Relaxed structures: Fm-3m Ac(111) on I4/mmm Ca4Bi2O(001)

5 cells of Ac(111) on 3 of Ca4Bi2O(001), with [1-21] along [1-10]; the film is strained by +0.2% and −3.6% in the plane and +0.8% along its normal. The learned potential PET-MAD placed the film on the substrate, for up to three pairs of terminations. DFT then relaxed up to 6 Å on each side of the interface, with the rest of the substrate held and the rest of the film rigid, and the same atoms of each slab alone.

The strained slab of Fm-3m Ac(111) alone (Ac20), relaxed in r2SCAN+rVV10:
20
Lattice="4.7218 4.7218 0 -9.4436 4.7218 0 0 0 22.4" pbc="T T F"
Ac -2.365 2.748 6.252
Ac 1.412 3.692 6.255
Ac -8.975 4.637 6.251
Ac -5.199 5.581 6.254
Ac -1.421 6.525 6.253
Ac -4.546 3.455 9.379
Ac -0.77 4.4 9.379
Ac 3.008 5.344 9.379
Ac -7.38 6.287 9.38
Ac -3.603 7.233 9.378
Ac -2.408 2.578 12.754
Ac 1.369 3.522 12.754
Ac -5.241 5.411 12.754
Ac -1.464 6.355 12.754
Ac -4.297 9.188 12.754
Ac -4.559 3.303 15.87
Ac -0.781 4.248 15.87
Ac 2.996 5.192 15.87
Ac -7.392 6.136 15.87
Ac -3.615 7.081 15.87
